Relaxed structures: amorphous SiO2/HfO2 with an oxide layer of 75% Nd and 25% Ti

Each slab has the added oxide between SiO2 below and HfO2 above. Learned potentials melted, quenched and relaxed it. DFT then relaxed only its middle, for up to 12 steps.

A slab (Hf24Nd6O109Si24Ti2), relaxed in r2SCAN:
165
Lattice="10.5 0 0 0 10.5 0 0 0 30" pbc="T T F"
O 0.493 5.216 5.454
O 2.573 7.153 5.641
O 10.473 7.84 5.896
O 10.097 2.412 6.057
Si 1.056 6.641 6.079
O 5.292 7.533 6.161
O 3.752 9.564 6.194
O 7.954 8.522 6.307
Si 0.107 3.94 6.446
O 7.368 5.939 6.521
Si 3.743 7.962 6.494
O 5.491 1.182 6.66
Si 6.806 7.455 6.777
Si 9.496 8.738 6.849
O 10.063 10.273 6.784
O 2.925 1.389 6.933
Si 4.159 0.345 7.086
O 1.523 3.655 7.15
O 8.011 1.134 7.194
Si 9.605 1.288 7.165
O 6.892 3.44 7.314
O 9.396 4.462 7.383
Si 7.82 4.749 7.547
Si 6.64 1.864 7.591
O 1.114 6.364 7.671
Si 2.595 2.684 7.823
O 3.906 3.559 8.142
O 3.295 7.754 8.058
O 6.683 7.696 8.389
O 9.544 8.254 8.41
O 5.128 5.672 8.61
O 4.412 10.347 8.622
O 10.08 1.79 8.659
Si 2.109 6.927 8.803
O 7.615 5.301 9.065
O 6.284 1.548 9.157
O 2.072 2.208 9.259
Si 4.027 4.717 9.263
Si 6.416 6.373 9.273
O 2.678 5.595 9.541
O 1.612 8.055 9.846
Si 5.117 0.677 9.859
Si 9.323 8.501 9.981
Si 9.935 1.124 10.178
O 10.4 9.879 10.251
O 7.97 9.077 10.547
O 4.022 1.565 10.589
O 4.596 4.13 10.618
O 8.46 1.058 10.796
Si 2.357 1.645 10.75
O 6.402 6.63 10.836
O 9.764 7.288 10.944
Si 1.372 9.214 10.931
O 2.269 0.001 11.022
O 5.91 10.394 11.012
O 0.507 1.81 11.157
Si 7.468 10.356 11.451
O 2.507 2.893 11.879
Si 3.954 3.665 11.995
O 1.085 8.5 12.334
O 0.726 5.735 12.495
Si 0.076 7.189 12.473
Nd 7.713 6.158 12.627
O 5.037 2.767 12.749
O 3.612 5 12.844
O 7.617 10.274 13.019
Nd 0.446 3.587 13.073
O 8.854 4.312 13.547
O 9.443 7.435 13.573
O 6.015 5.789 13.928
Si 4.478 5.495 14.134
Si 5.317 2.623 14.323
O 6.892 2.726 14.52
O 1.575 1.053 14.594
O 4.973 1.176 14.89
O 3.671 6.624 14.899
O 4.472 3.937 14.966
Nd 7.191 0.211 15.228
O 10.206 2.738 15.186
Hf 8.408 3.617 15.452
O 9.74 0.089 15.603
Si 0.357 1.278 15.629
Nd 3.217 0.271 16.073
O 4.84 9.055 16.155
O 8.357 5.202 16.512
Hf 3.971 7.445 16.72
Nd 9.95 8.563 16.748
Ti 3.767 4.292 16.844
O 7.725 9.134 16.805
O 7.779 2.041 16.877
O 2.364 5.384 16.889
O 2.121 8.718 16.914
O 3.437 2.406 16.973
O 5.033 5.582 17.002
O 0.993 1.451 17.115
Nd 7.083 5.68 18.306
O 5.671 0.332 18.513
O 5.577 7.55 18.456
O 0.232 9.89 18.472
O 2.852 0.18 18.619
Hf 2.172 2.236 18.581
O 0.562 7.155 18.6
Hf 6.878 9.104 18.615
O 6.101 3.586 18.698
O 0.829 3.84 18.704
O 3.379 4.027 18.715
O 3.1 7.317 18.674
Hf 7.113 1.841 18.763
Ti 1.947 9.008 18.831
Hf 1.989 5.59 18.997
O 8.371 7.756 19.006
O 8.101 10.475 19.501
O 8.835 2.284 19.697
O 8.826 5.297 19.871
Hf 9.956 0.288 20.113
Hf 4.422 0.27 20.183
O 3.474 2.068 20.226
Hf 4.756 3.805 20.226
Hf 10.021 3.752 20.199
Hf 9.838 7.097 20.172
Hf 4.512 7.3 20.242
O 3.262 9.028 20.377
O 0.732 1.87 20.527
O 3.384 5.589 20.51
O 5.912 5.582 20.602
O 5.875 9.02 20.616
O 5.962 1.951 20.67
O 0.723 5.545 20.688
O 0.443 8.958 20.68
O 4.754 0.248 22.305
O 10.005 0.246 22.301
O 10.006 3.747 22.297
O 4.754 3.752 22.307
O 4.754 7.248 22.308
O 10.003 7.246 22.298
O 2.034 0.245 22.505
O 7.284 0.245 22.491
O 2.036 3.744 22.501
O 7.285 3.745 22.492
O 2.035 7.247 22.503
O 7.281 7.243 22.499
Hf 0.922 1.994 22.786
Hf 6.169 1.994 22.782
Hf 0.922 5.495 22.783
Hf 6.167 5.492 22.79
Hf 0.921 8.994 22.786
Hf 6.169 8.995 22.785
Hf 3.508 0.245 23.893
Hf 8.755 0.243 23.883
Hf 3.507 3.745 23.894
Hf 8.757 3.742 23.882
Hf 3.507 7.245 23.895
Hf 8.758 7.241 23.884
O 2.362 1.995 24.318
O 4.804 1.998 24.259
O 7.611 1.992 24.306
O 10.053 1.997 24.257
O 2.361 5.495 24.314
O 4.804 5.496 24.269
O 7.612 5.491 24.312
O 10.053 5.492 24.254
O 2.363 8.995 24.317
O 4.806 8.997 24.263
O 7.613 8.996 24.307
O 10.054 8.991 24.257

A slab (Hf24Nd6O109Si24Ti2), relaxed in r2SCAN:
165
Lattice="10.5 0 0 0 10.5 0 0 0 29" pbc="T T F"
O 1.396 0.926 5.078
O 4.021 1.155 5.12
O 2.792 8.955 5.125
O 6.609 2.054 5.273
O 0.823 3.657 5.383
Si 2.76 0.124 5.538
O 9.337 1.757 5.525
O 4.731 3.863 5.648
O 4.261 6.503 5.575
Si 0.438 2.083 5.768
Si 5.057 2.26 5.806
O 1.676 6.366 5.972
Si 2.963 7.455 5.955
O 9.622 5.495 6.184
Si 7.914 2.068 6.278
Si 0.707 5.04 6.322
Si 5.08 5.308 6.373
O 6.716 5.609 6.386
O 8.079 3.522 6.982
Si 8.201 5.135 6.955
O 2.84 0.066 7.157
O 0.707 1.94 7.35
O 5.08 1.998 7.419
O 3.342 8.028 7.433
O 7.493 1.018 7.469
O 5.368 9.921 7.732
O 1.086 4.467 7.834
O 4.499 5.243 7.902
Si 3.788 9.513 7.926
Si 6.01 0.874 8.148
O 8.447 5.785 8.412
Si 0.792 3.009 8.553
O 6.041 6.839 9.249
O 2.144 2.689 9.389
Si 4.809 5.762 9.404
O 10.036 2.916 9.56
Si 7.624 6.544 9.58
O 3.667 9.795 9.566
O 5.739 1.012 9.741
O 8.449 7.884 9.862
O 3.394 6.248 10.026
O 5.325 4.672 10.51
Si 4.537 0.25 10.581
O 7.65 5.574 10.866
Si 2.476 2.608 10.96
O 10.402 9.305 11.079
O 3.478 1.357 11.236
Si 10.019 2.872 11.178
O 1.069 5.966 11.245
Si 9.109 8.417 11.251
Si 2.649 5.67 11.352
O 2.879 4.047 11.536
O 0.996 2.234 11.664
Si 6.43 4.921 11.704
O 8.913 1.894 11.811
O 9.716 4.315 11.765
O 5.316 9.977 11.775
O 7.926 9.368 11.853
O 9.426 7.086 12.194
O 6.799 3.458 12.278
Si 10.334 5.737 12.293
O 3.195 6.38 12.667
Si 6.684 9.956 12.671
Nd 0.955 10.368 12.674
Si 7.784 2.354 12.929
O 6.026 5.96 12.883
O 2.678 9.051 12.88
O 6.939 0.974 13.227
Si 3.018 7.706 13.63
O 0.201 5.362 13.812
O 6.643 9.038 14.001
Ti 6.324 7.245 14.238
O 8.362 2.775 14.353
O 4.447 7.691 14.399
O 0.015 1.026 14.511
O 0.026 8.967 14.507
O 7.951 6.493 14.816
O 2.046 7.212 14.836
O 2.442 2.27 14.94
Nd 0.328 3.286 15.108
Si 0.076 10.247 15.51
Nd 10.394 6.86 15.601
O 5.151 0.542 15.868
Nd 3.655 5.919 15.925
Nd 7.294 1.301 15.956
O 5.776 4.205 16.147
O 5.91 6.831 16.085
Hf 3.309 1.17 16.236
Ti 7.214 5.339 16.162
O 1.712 4.727 16.325
O 1.58 10.27 16.27
O 8.938 4.592 16.357
O 9.186 10.233 16.374
Nd 5.454 8.937 17.458
O 3.658 2.57 17.709
O 3.347 7.716 17.663
O 0.161 2.787 17.816
O 0.153 7.998 17.787
O 7.227 2.699 17.911
O 7.551 7.91 17.869
O 7.205 0.048 17.988
O 3.543 10.437 18.013
O 3.745 5.13 18.132
O 7.147 5.282 18.097
Hf 5.456 3.948 18.336
Hf 1.842 4.082 18.29
O 0.134 5.307 18.267
Hf 1.869 9.251 18.316
Hf 8.983 4.028 18.401
Hf 8.93 9.341 18.359
O 0.205 10.454 18.434
Hf 3.679 6.668 19.547
O 5.402 7.743 19.471
Hf 3.716 1.271 19.596
Hf 7.122 1.319 19.593
Hf 0.212 1.495 19.629
Hf 0.173 6.754 19.634
Hf 7.214 6.77 19.584
O 1.971 2.546 19.686
O 5.382 2.557 19.726
O 8.953 2.547 19.791
O 1.923 7.841 19.803
O 9 7.879 19.896
O 5.42 0.088 20.049
O 1.966 5.299 20.003
O 5.464 5.256 20.005
O 8.85 5.313 20.032
O 2.043 0.007 20.068
O 8.784 0.037 20.056
O 0.175 1.2 21.703
O 3.684 1.2 21.705
O 7.174 1.2 21.706
O 3.682 6.448 21.704
O 0.179 6.451 21.703
O 7.176 6.45 21.704
O 0.179 3.92 21.892
O 3.681 3.919 21.894
O 7.183 3.92 21.896
O 0.175 9.171 21.906
O 3.678 9.17 21.903
O 7.173 9.169 21.905
Hf 1.93 5.034 22.181
Hf 5.431 5.037 22.181
Hf 8.93 5.034 22.182
Hf 1.926 10.282 22.187
Hf 5.426 10.287 22.192
Hf 8.923 10.283 22.189
Hf 0.177 2.447 23.286
Hf 3.679 2.448 23.288
Hf 7.179 2.449 23.29
Hf 0.175 7.693 23.292
Hf 3.677 7.694 23.292
Hf 7.173 7.694 23.293
O 1.927 1.148 23.659
O 8.924 1.149 23.662
O 5.427 1.152 23.669
O 1.928 3.59 23.706
O 5.429 3.594 23.707
O 8.931 3.592 23.712
O 1.926 6.395 23.659
O 5.428 6.397 23.663
O 8.927 6.397 23.661
O 1.926 8.837 23.715
O 5.424 8.841 23.721
O 8.923 8.838 23.717

A slab (Hf24Nd6O109Si24Ti2), relaxed in r2SCAN:
165
Lattice="10.5 0 0 0 10.5 0 0 0 29" pbc="T T F"
O 1.267 0.123 5.128
O 0.49 7.967 5.232
O 6.557 0.323 5.322
O 2.345 2.781 5.3
O 3.813 0.568 5.44
O 9.202 10.196 5.369
O 9.549 5.747 5.62
O 5.148 8.707 5.729
Si 0.176 9.542 5.7
Si 2.338 1.19 5.757
O 1.743 5.409 5.785
O 7.135 4.186 5.946
O 4.388 4.452 6.013
Si 0.481 6.482 6.018
O 7.004 6.656 6.041
Si 5.132 10.328 5.985
Si 2.765 4.144 6.155
Si 8.097 5.47 6.321
Si 7.849 10.387 6.253
Si 6.256 7.944 6.66
Si 5.749 4.013 6.836
O 7.51 8.94 6.924
O 1.971 1.234 7.341
O 0.181 9.492 7.314
O 5.652 2.505 7.39
O 7.8 0.941 7.515
O 5.297 0.058 7.611
O 0.517 6.892 7.592
O 2.685 3.723 7.725
O 8.501 5.274 7.897
O 5.387 7.601 7.991
Si 6.307 1.23 8.162
O 5.978 4.854 8.227
Si 0.326 8.301 8.382
Si 2.272 2.344 8.47
Si 7.317 5.277 9.023
O 0.887 2.39 9.364
Si 5.99 7.901 9.497
O 1.533 8.591 9.481
O 3.464 1.97 9.555
O 9.786 7.913 9.611
O 6.934 9.22 9.595
O 6.426 1.261 9.761
O 6.959 6.638 9.814
O 7.805 4.204 10.086
O 4.876 8.185 10.626
Si 7.091 10.494 10.569
Si 0.546 8.035 10.695
O 8.667 0.217 10.795
Si 0.607 2.508 10.971
Si 3.511 2.224 11.169
O 10.034 3.65 11.3
Si 8.499 4.112 11.521
O 1.107 6.732 11.476
O 2.061 2.83 11.578
O 4.486 3.417 11.718
O 0.21 1.188 11.84
O 0.105 9.086 11.825
O 6.37 10.361 12.01
Si 9.724 10.417 11.985
O 3.761 0.857 12.074
Hf 4.534 9.314 12.181
O 7.561 3.13 12.386
O 8.428 5.471 12.45
O 2.783 8.456 12.395
O 3.478 5.888 12.461
Si 2.245 6.959 12.652
Si 4.083 4.455 12.943
O 8.99 10.251 13.414
O 5.386 8.34 13.75
O 5.462 4.592 13.838
O 2.934 3.784 13.855
Ti 7.475 4.804 13.887
Nd 7.541 1.511 13.95
O 1.622 6.915 14.154
Nd 3.373 1.563 14.407
O 8.45 3.595 14.783
Nd 7.802 8.519 14.907
O 3.438 9.599 14.875
O 5.493 1.254 15.021
O 7.05 6.177 15.035
Si 4.58 8.486 15.187
O 1.431 0.809 15.518
Nd 1.897 5.152 15.634
Nd 1.239 8.938 15.691
O 0.57 3.328 15.772
O 7.918 0.169 15.913
O 4.051 7.087 15.885
O 9.633 7.745 15.862
Ti 5.532 5.046 15.958
O 3.919 4.04 16.145
O 5.729 9.06 16.195
O 6.593 3.824 16.413
Si 1.027 2 16.523
Hf 6.112 0.546 16.824
Nd 8.941 3.792 17.209
O 0.096 5.63 17.431
O 10.311 1.628 17.523
O 2.225 2.303 17.618
O 2.538 8.64 17.633
O 0.057 9.238 17.738
O 5.163 5.503 17.818
O 7.93 5.8 17.83
O 7.649 1.689 17.87
O 5.058 2.072 17.866
O 2.612 5.472 17.947
Hf 9.366 7.248 17.869
O 7.984 8.9 17.935
Hf 9.074 0.141 18.249
Hf 3.916 3.675 18.206
Hf 3.789 7.145 18.152
O 5.619 10.348 18.685
O 0.079 3.676 19.3
Hf 1.103 5.399 19.349
O 5.383 7.398 19.336
Hf 6.647 5.524 19.371
Hf 1.392 9.082 19.369
Hf 1.188 1.949 19.481
Hf 6.452 2.132 19.454
O 0.156 7.249 19.454
Hf 6.679 8.912 19.498
O 10.495 0.281 19.706
O 7.781 3.722 19.729
O 5.307 3.834 19.686
O 7.853 0.22 19.937
O 2.523 0.256 19.858
O 2.594 3.655 19.858
O 7.901 7.186 19.933
O 2.68 7.292 19.864
O 1.452 1.984 21.531
O 6.699 1.989 21.536
O 1.444 5.487 21.535
O 6.696 5.483 21.521
O 1.446 8.978 21.537
O 6.699 8.979 21.529
O 3.977 1.982 21.73
O 9.225 1.986 21.724
O 3.97 5.483 21.723
O 9.223 5.486 21.733
O 3.974 8.981 21.724
O 9.224 8.987 21.737
Hf 2.861 0.232 22.016
Hf 8.112 0.236 22.02
Hf 2.86 3.732 22.014
Hf 8.109 3.736 22.015
Hf 2.856 7.233 22.018
Hf 8.111 7.235 22.015
Hf 0.196 1.985 23.113
Hf 5.445 1.983 23.119
Hf 0.194 5.484 23.122
Hf 5.446 5.482 23.106
Hf 0.197 8.984 23.123
Hf 5.445 8.98 23.112
O 1.49 0.235 23.486
O 4.298 0.231 23.543
O 6.738 0.232 23.487
O 9.55 0.241 23.548
O 1.489 3.736 23.486
O 4.298 3.734 23.54
O 6.739 3.74 23.487
O 9.547 3.733 23.543
O 1.488 7.235 23.496
O 4.298 7.233 23.539
O 6.738 7.229 23.482
O 9.546 7.236 23.548

A slab (Hf24Nd6O109Si24Ti2), relaxed in r2SCAN:
165
Lattice="10.5 0 0 0 10.5 0 0 0 30" pbc="T T F"
O 7.506 3.908 5.474
O 5.923 6.235 5.664
O 10.264 2.8 5.752
Si 6.281 4.722 6.236
Si 8.931 3.667 6.261
O 4.933 3.802 6.308
O 3.517 6.931 6.293
O 5.306 8.948 6.306
O 1.143 0.468 6.382
O 2.437 2.69 6.388
Si 5.055 7.336 6.53
O 4.754 1.205 6.6
O 9.44 5.187 6.571
Si 0.943 2.064 6.667
O 1.452 8.335 6.788
Si 3.985 2.627 6.937
O 1.377 5.684 7.113
Si 2.263 7.018 7.296
Si 4.836 10.209 7.265
Si 1.723 9.815 7.367
O 8.547 2.899 7.643
O 6.855 5.044 7.725
O 3.308 9.922 7.692
Si 10.419 5.594 7.792
O 5.298 7.05 8.117
O 0.447 2.175 8.237
O 3.798 2.827 8.541
O 10.167 6.987 8.568
O 5.816 10.239 8.57
Si 6.586 6.3 8.709
Si 9.658 3 8.822
O 7.691 7.498 8.774
O 1.031 9.946 8.789
O 2.628 7.058 8.877
O 10.247 4.505 8.974
Si 9.043 7.454 9.638
Si 4.42 2.57 10.029
O 6.036 2.875 9.993
O 8.802 2.607 10.14
Si 5.207 10.141 10.093
O 6.499 5.738 10.198
O 4.188 8.914 10.181
O 9.59 8.865 10.16
Si 0.592 9.471 10.236
Si 3.056 7.767 10.258
O 4.362 0.987 10.43
O 1.666 8.396 10.817
Si 7.377 2.875 10.9
O 8.77 6.545 10.973
O 3.542 3.4 11.094
O 6.423 9.924 11.172
O 0.477 0.2 11.266
O 3.641 6.693 11.277
Si 7.356 5.819 11.677
O 7.43 4.167 11.852
O 7.276 1.747 12.055
O 1.516 5.085 12.052
Si 7.262 0.182 12.341
Si 2.77 4.16 12.337
O 6.039 6.665 12.396
O 8.739 10.075 12.554
Si 4.42 6.516 12.689
Si 10.358 10.322 12.735
O 3.996 4.981 13.116
O 8.129 5.954 13.212
Nd 10.438 6.245 13.235
O 0.442 8.919 13.255
O 2.241 2.979 13.399
O 0.249 1.127 13.622
O 4.106 7.646 13.785
O 6.589 10.425 13.799
O 10.116 3.779 13.958
Si 0.753 2.635 14.096
Nd 7.103 7.859 14.258
Nd 2.295 8.834 14.746
Nd 7.808 3.865 14.765
O 1.347 6.631 15.086
Si 6.946 0.809 15.237
O 8.405 1.535 15.233
O 5.905 2.067 15.224
O 9.035 7.231 15.168
O 6.136 6.271 15.399
O 1.236 2.345 15.616
Nd 3.609 2.242 15.877
O 3.335 0.004 16.015
O 0.3 9.31 16.129
O 6.876 10.038 16.248
O 0.188 4.783 16.698
O 3.478 5.002 16.667
Ti 1.69 5.767 16.66
Hf 4.785 6.666 16.687
O 3.216 7.912 16.664
Nd 10.393 0.883 16.835
Hf 9.849 7.76 16.831
O 7.434 4.196 16.962
O 0.986 7.097 17.819
O 5.485 8.236 17.917
Hf 3.5 9.626 17.908
O 3.162 2.465 18.057
O 8.584 8.578 18.082
O 8.482 0.772 18.19
O 1.789 0.124 18.31
O 5.135 0.334 18.338
O 8.778 6.015 18.345
O 5.311 5.728 18.396
Hf 6.976 9.838 18.368
Ti 7.105 4.602 18.634
Hf 10.25 4.545 18.669
O 1.819 5.045 18.74
O 0.205 2.545 18.796
Hf 3.719 4.286 18.921
O 5.716 3.343 19.06
O 8.483 3.612 19.467
O 3.332 8.152 19.458
Hf 1.864 1.55 19.768
Hf 5.053 1.65 19.932
Hf 8.899 1.681 19.892
Hf 1.63 7.013 19.856
Hf 5.266 7.218 19.882
Hf 8.707 7.343 19.923
O 6.929 8.488 20.036
O 0.025 8.15 20.059
O 6.975 0.753 20.263
O 6.972 5.877 20.303
O 3.48 0.388 20.363
O 0.036 0.666 20.437
O 3.408 2.974 20.399
O 10.45 5.625 20.375
O 3.633 5.797 20.389
O 1.74 1.695 22.023
O 5.241 1.699 22.023
O 8.741 1.694 22.025
O 1.739 6.942 22.008
O 5.237 6.946 22.007
O 8.743 6.943 22.011
O 1.74 4.413 22.208
O 5.242 4.418 22.21
O 8.744 4.413 22.206
O 1.739 9.668 22.215
O 5.241 9.671 22.218
O 8.739 9.667 22.215
Hf 3.49 0.282 22.506
Hf 6.991 0.283 22.508
Hf 10.49 0.282 22.506
Hf 3.49 5.529 22.489
Hf 6.993 5.529 22.487
Hf 10.492 5.53 22.489
Hf 1.741 2.945 23.606
Hf 5.242 2.947 23.605
Hf 8.743 2.947 23.605
Hf 1.739 8.188 23.597
Hf 5.239 8.189 23.597
Hf 8.74 8.191 23.598
O 3.491 1.647 23.981
O 6.991 1.65 23.983
O 10.493 1.648 23.982
O 3.489 4.09 24.022
O 6.994 4.092 24.02
O 10.49 4.092 24.024
O 3.488 6.892 23.965
O 6.988 6.895 23.96
O 10.493 6.893 23.966
O 3.488 9.333 24.026
O 6.991 9.335 24.03
O 10.488 9.335 24.028

A slab (Hf24Nd6O109Si24Ti2), relaxed in r2SCAN:
165
Lattice="10.5 0 0 0 10.5 0 0 0 29" pbc="T T F"
O 0.204 5.249 5.04
O 2.096 7.242 5.173
O 9.776 2.42 5.295
O 7.091 1.838 5.44
O 10 7.893 5.395
O 7.37 8.236 5.378
O 4.869 7.239 5.509
O 8.949 10.359 5.504
Si 0.604 6.722 5.66
Si 8.625 1.405 5.926
Si 10.411 3.842 5.877
O 4.255 3.054 6.045
Si 3.409 7.758 6.018
Si 8.78 8.806 5.977
O 3.461 9.398 6.042
Si 6.324 7.329 6.231
Si 5.748 2.313 6.328
O 7.015 5.874 6.42
O 1.421 3.504 6.46
O 5.224 0.851 6.849
O 9.135 4.276 6.789
O 2.651 1.291 7.036
Si 2.862 2.906 6.966
Si 3.783 0.12 7.073
O 6.499 3.457 7.2
Si 7.624 4.631 7.244
O 0.657 6.54 7.278
O 3.221 7.095 7.496
O 8.755 1.414 7.57
O 8.639 8.682 7.625
O 6.136 8.044 7.694
Si 1.826 6.92 8.319
O 3.176 3.6 8.425
O 3.758 9.966 8.534
Si 7.291 8.768 8.584
O 7.843 4.937 8.807
O 7.026 10.352 8.832
Si 8.16 1.01 9.002
O 1.665 8.35 9.05
O 1.8 5.715 9.381
O 7.38 2.256 9.558
Si 2.588 4.383 9.724
Si 3.039 9.017 9.701
O 9.379 0.553 9.945
O 3.982 7.652 9.962
O 7.362 8.152 10.04
O 1.66 3.217 10.326
Nd 5.455 2.55 10.379
Si 8.07 4.68 10.431
O 9.53 3.942 10.497
O 3.876 4.904 10.681
O 2.733 9.652 11.105
O 6.796 4.076 11.223
O 8.316 6.123 11.203
Si 4.216 6.611 11.154
Si 0.312 3.384 11.269
Si 7.279 7.332 11.413
Si 9.716 0.517 11.531
O 5.134 0.74 11.608
O 5.763 6.726 11.618
O -0.001 1.93 11.89
O 10.443 9.667 11.904
O 1.015 4.556 12.211
O 8.294 0.51 12.387
O 3.242 6.721 12.43
O 7.619 8.32 12.677
Nd 1.668 8.906 12.983
Si 4.919 0.515 13.16
Si 7.785 9.817 13.369
O 9.315 4.478 13.508
Nd 3.417 4.66 13.547
Si 0.24 5.172 13.55
O 4.56 1.981 13.82
O 0.312 6.77 13.769
O 3.87 9.89 13.827
O 6.27 10.261 13.848
O 0.973 0.379 14.209
O 1.434 4.537 14.598
O 4.797 6.569 14.735
O 8.791 9.695 14.655
Nd 8.138 3.487 15.201
Hf 4.684 8.525 15.187
Ti 10.339 0.146 15.421
O 4.451 4.265 15.542
O 10.05 2.174 15.681
Nd 9.541 7.242 15.755
O 0.558 8.962 15.834
O 6.873 5.323 15.977
Si 5.265 5.598 15.97
Nd 4.531 1.924 16.119
O 6.806 1.911 16.141
Ti 0.63 3.589 16.128
O 9.862 4.933 16.089
O 3.155 8.353 16.301
O 6.257 8.617 16.286
O 2.299 2.626 16.48
O 5.105 6.26 17.484
O 0.382 0.188 17.653
O 0.357 7.255 17.713
Hf 1.656 8.875 17.657
O 2.936 0.126 17.76
O 8.206 0.064 17.829
O 8.183 3.608 17.82
O 8.042 7.114 17.778
O 5.599 0.223 17.896
O 5.579 3.473 17.905
O 0.523 3.429 17.992
Hf 7.037 8.975 18.115
Hf 1.688 1.71 18.203
Hf 7.087 1.827 18.193
Hf 7.067 5.271 18.153
O 3.232 8.508 19.101
Hf 4.291 10.435 19.326
Hf 9.641 0.035 19.401
O 3.309 1.933 19.389
Hf 9.668 3.706 19.44
O 3.252 5.199 19.355
Hf 4.277 6.833 19.397
Hf 9.741 7.059 19.383
Hf 4.421 3.593 19.509
O 8.608 1.848 19.591
O 8.474 5.382 19.587
O 8.535 8.803 19.613
O 5.721 8.74 19.688
O 0.6 8.916 19.734
O 5.832 5.347 19.841
O 0.592 1.692 19.903
O 5.829 1.815 19.9
O 0.414 5.353 19.928
O 4.649 0.053 21.507
O 9.901 0.054 21.506
O 4.649 3.553 21.509
O 9.9 3.552 21.503
O 4.65 7.052 21.505
O 9.899 7.059 21.505
O 1.929 0.057 21.7
O 7.179 0.051 21.706
O 7.176 3.55 21.702
O 1.928 3.556 21.702
O 1.927 7.058 21.698
O 7.178 7.054 21.704
Hf 0.814 1.806 21.988
Hf 6.063 1.8 21.992
Hf 0.814 5.308 21.986
Hf 6.064 5.302 21.991
Hf 0.811 8.808 21.986
Hf 6.063 8.803 21.991
Hf 3.397 0.054 23.092
Hf 8.651 0.052 23.094
Hf 3.4 3.555 23.093
Hf 8.651 3.551 23.089
Hf 3.397 7.056 23.089
Hf 8.65 7.055 23.092
O 2.252 1.807 23.517
O 4.694 1.803 23.465
O 7.504 1.803 23.519
O 9.945 1.806 23.462
O 2.254 5.308 23.513
O 4.696 5.307 23.465
O 7.506 5.302 23.514
O 9.946 5.307 23.459
O 2.247 8.807 23.516
O 4.688 8.803 23.459
O 7.499 8.803 23.524
O 9.942 8.808 23.461
